Relaxed crystal structures

KBaFe4As4 (Cmmm), relaxed in r2SCAN:
{"group": "Cmmm", "cell": {"a": 5.728, "b": 13.671, "c": 5.454}, "sites": [["K", "2a", 0, 0, 0], ["Ba", "2c", 0.5, 0, 0.5], ["Fe", "8m", 0.25, 0.25, 0.2617], ["As", "4i", 0, 0.3508, 0], ["As", "4j", 0, 0.1425, 0.5]]}

LaFeAsN (P4/nmm), relaxed in r2SCAN:
{"group": "P4/nmm", "origin": 2, "cell": {"a": 4.084, "c": 9.424}, "sites": [["La", "2c", 0.25, 0.25, 0.1272], ["Fe", "2b", 0.75, 0.25, 0.5], ["As", "2c", 0.25, 0.25, 0.6431], ["N", "2a", 0.75, 0.25, 0]]}

CsFeRuAs2 (P4/nmm), relaxed in r2SCAN:
{"group": "P4/nmm", "origin": 2, "cell": {"a": 4.023, "c": 15.065}, "sites": [["Cs", "2c", 0.25, 0.25, 0.7453], ["Fe", "2a", 0.75, 0.25, 0], ["Ru", "2b", 0.75, 0.25, 0.5], ["As", "2c", 0.25, 0.25, 0.089], ["As", "2c", 0.25, 0.25, 0.41]]}

CsFeRuAs2 (Pmma), relaxed in r2SCAN:
{"group": "Pmma", "cell": {"a": 5.705, "b": 5.623, "c": 15.16}, "sites": [["Cs", "2e", 0.25, 0, 0.7477], ["Cs", "2f", 0.25, 0.5, 0.2498], ["Fe", "4g", 0, 0.2392, 0], ["Ru", "4h", 0, 0.25, 0.5], ["As", "2e", 0.25, 0, 0.0939], ["As", "2f", 0.25, 0.5, 0.9116], ["As", "2e", 0.25, 0, 0.4095], ["As", "2f", 0.25, 0.5, 0.5905]]}

CsFeZnAs2 (P4/nmm), relaxed in r2SCAN:
{"group": "P4/nmm", "origin": 2, "cell": {"a": 4.034, "c": 15.422}, "sites": [["Cs", "2c", 0.25, 0.25, 0.7476], ["Fe", "2a", 0.75, 0.25, 0], ["Zn", "2b", 0.75, 0.25, 0.5], ["As", "2c", 0.25, 0.25, 0.0864], ["As", "2c", 0.25, 0.25, 0.4003]]}

CsFeCdAs2 (P4/nmm), relaxed in r2SCAN:
{"group": "P4/nmm", "origin": 2, "cell": {"a": 4.221, "c": 15.364}, "sites": [["Cs", "2c", 0.25, 0.25, 0.7545], ["Fe", "2a", 0.75, 0.25, 0], ["Cd", "2b", 0.75, 0.25, 0.5], ["As", "2c", 0.25, 0.25, 0.0807], ["As", "2c", 0.25, 0.25, 0.3871]]}

CsFeCuAs2 (P4/nmm), relaxed in r2SCAN:
{"group": "P4/nmm", "origin": 2, "cell": {"a": 4.05, "c": 14.806}, "sites": [["Cs", "2c", 0.25, 0.25, 0.7412], ["Fe", "2a", 0.75, 0.25, 0], ["Cu", "2b", 0.75, 0.25, 0.5], ["As", "2c", 0.25, 0.25, 0.0896], ["As", "2c", 0.25, 0.25, 0.4134]]}

CsFeZnAs2 (Pmma), relaxed in r2SCAN:
{"group": "Pmma", "cell": {"a": 5.719, "b": 5.598, "c": 15.61}, "sites": [["Cs", "2e", 0.25, 0, 0.7516], ["Cs", "2f", 0.25, 0.5, 0.2459], ["Fe", "4g", 0, 0.2381, 0], ["Zn", "4h", 0, 0.2499, 0.5], ["As", "2e", 0.25, 0, 0.0916], ["As", "2f", 0.25, 0.5, 0.9143], ["As", "2e", 0.25, 0, 0.4003], ["As", "2f", 0.25, 0.5, 0.5996]]}

CsFeRuAs2 (P4/nmm), relaxed in PBE:
{"group": "P4/nmm", "origin": 2, "cell": {"a": 4.019, "c": 15.041}, "sites": [["Cs", "2c", 0.25, 0.25, 0.2506], ["Fe", "2a", 0.75, 0.25, 0], ["Ru", "2b", 0.75, 0.25, 0.5], ["As", "2c", 0.25, 0.25, 0.5925], ["As", "2c", 0.25, 0.25, 0.9155]]}
